Relaxed structures: P63/mmc Co(10-10) on P63/mmc Os(10-11)

4 cells of Co(10-10) on 3 of Os(10-11), with [2-423] along [1-10-1]; the film is strained by +2.2% and −0.3% in the plane and −1.1% along its normal. The learned potential PET-MAD placed the film on the substrate, for up to three pairs of terminations. DFT then relaxed up to 6 Å on each side of the interface, with the rest of the substrate held and the rest of the film rigid, and the same atoms of each slab alone.

The interface (Co48Os36), relaxed in r2SCAN+rVV10:
84
Lattice="-4.0927 -4.9194 0 4.0927 -4.9194 0 0 0 38.4" pbc="T T F"
Os -2.728 -5.082 7.388
Os 0.001 -5.082 7.388
Os 2.729 -5.082 7.388
Os -1.361 -7.308 7.676
Os 1.368 -7.308 7.676
Os 0.004 -2.389 7.676
Os 0.001 -8.903 9.365
Os -1.363 -3.984 9.365
Os 1.365 -3.984 9.365
Os -2.726 -6.247 9.676
Os 0.002 -6.247 9.676
Os 2.731 -6.247 9.676
Os -1.365 -7.745 11.445
Os 1.364 -7.745 11.445
Os 0 -2.825 11.445
Os -1.363 -5.101 11.799
Os 1.365 -5.101 11.799
Os 0.001 -0.181 11.799
Os 0.001 -6.614 13.527
Os -1.362 -1.699 13.52
Os 1.365 -1.698 13.519
Os -2.727 -3.973 13.859
Os 0.002 -3.967 13.861
Os 2.73 -3.973 13.859
Os -1.363 -5.466 15.597
Os 1.368 -5.467 15.598
Os 0.002 -0.536 15.584
Os 0.003 -7.746 15.969
Os -1.372 -2.841 15.957
Os 1.377 -2.842 15.951
Os 0.005 -4.381 17.647
Os -2.751 -4.351 17.705
Os 2.757 -4.354 17.701
Os 0.01 -1.724 17.877
Os -1.371 -6.597 17.978
Os 1.377 -6.597 17.987
Co -0.012 -7.97 19.632
Co -0.021 -5.545 19.88
Co -0.034 -3.072 19.871
Co -0.028 -0.486 19.891
Co -2.056 -4.277 20.328
Co 2.007 -4.271 20.314
Co -2.117 -6.745 20.388
Co 2.068 -6.743 20.408
Co -0.013 -9.152 21.891
Co -0.016 -6.755 21.866
Co -0.014 -4.265 21.917
Co -0.014 -1.804 21.906
Co -2.056 -5.488 22.512
Co 2.024 -5.484 22.512
Co -2.064 -3.039 22.531
Co 2.032 -3.038 22.524
Co -0.013 -7.948 23.985
Co -0.013 -5.505 23.975
Co -0.012 -3.032 23.995
Co -0.013 -0.564 23.98
Co -2.065 -6.72 24.652
Co 2.037 -6.72 24.653
Co -2.06 -4.263 24.658
Co 2.032 -4.263 24.657
Co -0.013 -9.181 26.088
Co -0.013 -6.721 26.088
Co -0.013 -4.261 26.088
Co -0.013 -1.802 26.088
Co -2.059 -5.491 26.792
Co 2.033 -5.491 26.792
Co -2.059 -3.032 26.792
Co 2.033 -3.032 26.792
Co -0.013 -7.951 28.2
Co -0.013 -5.491 28.2
Co -0.013 -3.032 28.2
Co -0.013 -0.572 28.2
Co -2.059 -6.721 28.905
Co 2.033 -6.721 28.905
Co -2.059 -4.261 28.905
Co 2.033 -4.261 28.905
Co -0.013 -9.181 30.313
Co -0.013 -6.721 30.313
Co -0.013 -4.261 30.313
Co -0.013 -1.802 30.313
Co -2.059 -5.491 31.017
Co 2.033 -5.491 31.017
Co -2.059 -3.032 31.017
Co 2.033 -3.032 31.017

The slab of P63/mmc Os(10-11) alone (Os36), relaxed in r2SCAN+rVV10:
36
Lattice="-4.0927 -4.9194 0 4.0927 -4.9194 0 0 0 24" pbc="T T F"
Os -2.728 -5.082 6.733
Os 0.001 -5.082 6.733
Os 2.729 -5.082 6.733
Os -1.361 -7.308 7.02
Os 1.368 -7.308 7.02
Os 0.004 -2.389 7.02
Os 0.001 -8.903 8.709
Os -1.363 -3.984 8.709
Os 1.365 -3.984 8.709
Os -2.726 -6.247 9.021
Os 0.002 -6.247 9.021
Os 2.731 -6.247 9.021
Os -1.365 -7.745 10.79
Os 1.364 -7.745 10.79
Os 0 -2.825 10.79
Os -1.363 -5.101 11.143
Os 1.365 -5.101 11.143
Os 0.001 -0.181 11.143
Os 0.001 -6.616 12.857
Os -1.364 -1.696 12.857
Os 1.365 -1.696 12.857
Os -2.728 -3.974 13.202
Os 0.001 -3.974 13.202
Os 2.729 -3.974 13.202
Os -1.363 -5.473 14.968
Os 1.365 -5.473 14.968
Os 0.001 -0.553 14.968
Os 0.001 -7.738 15.292
Os -1.363 -2.819 15.292
Os 1.365 -2.819 15.292
Os -2.728 -4.37 16.967
Os 0.001 -4.37 16.967
Os 2.729 -4.37 16.967
Os -1.363 -6.592 17.254
Os 1.365 -6.592 17.254
Os 0.001 -1.673 17.254

The strained slab of P63/mmc Co(10-10) alone (Co48), relaxed in r2SCAN+rVV10:
48
Lattice="-4.0927 -4.9194 0 4.0927 -4.9194 0 0 0 25.6" pbc="T T F"
Co -0.012 -7.946 7.225
Co -0.013 -5.487 7.225
Co -0.013 -3.027 7.225
Co -0.013 -0.567 7.225
Co -2.059 -6.716 7.829
Co 2.034 -6.716 7.829
Co -2.059 -4.257 7.829
Co 2.034 -4.257 7.829
Co -0.013 -9.176 9.253
Co -0.012 -6.717 9.253
Co -0.012 -4.257 9.253
Co -0.012 -1.797 9.253
Co -2.059 -5.487 9.957
Co 2.034 -5.487 9.957
Co -2.059 -3.027 9.957
Co 2.034 -3.027 9.957
Co -0.012 -7.946 11.386
Co -0.013 -5.487 11.386
Co -0.013 -3.027 11.386
Co -0.013 -0.567 11.386
Co -2.059 -6.716 12.091
Co 2.034 -6.716 12.091
Co -2.059 -4.257 12.091
Co 2.034 -4.257 12.091
Co -0.013 -9.176 13.504
Co -0.013 -6.716 13.504
Co -0.013 -4.257 13.504
Co -0.012 -1.797 13.504
Co -2.059 -5.487 14.208
Co 2.034 -5.487 14.208
Co -2.059 -3.027 14.208
Co 2.034 -3.027 14.208
Co -0.012 -7.946 15.617
Co -0.013 -5.487 15.617
Co -0.013 -3.027 15.617
Co -0.013 -0.567 15.617
Co -2.059 -6.716 16.321
Co 2.034 -6.716 16.321
Co -2.059 -4.257 16.321
Co 2.034 -4.257 16.321
Co -0.013 -9.176 17.729
Co -0.013 -6.716 17.729
Co -0.013 -4.257 17.729
Co -0.012 -1.797 17.729
Co -2.059 -5.487 18.433
Co 2.034 -5.487 18.433
Co -2.059 -3.027 18.433
Co 2.034 -3.027 18.433
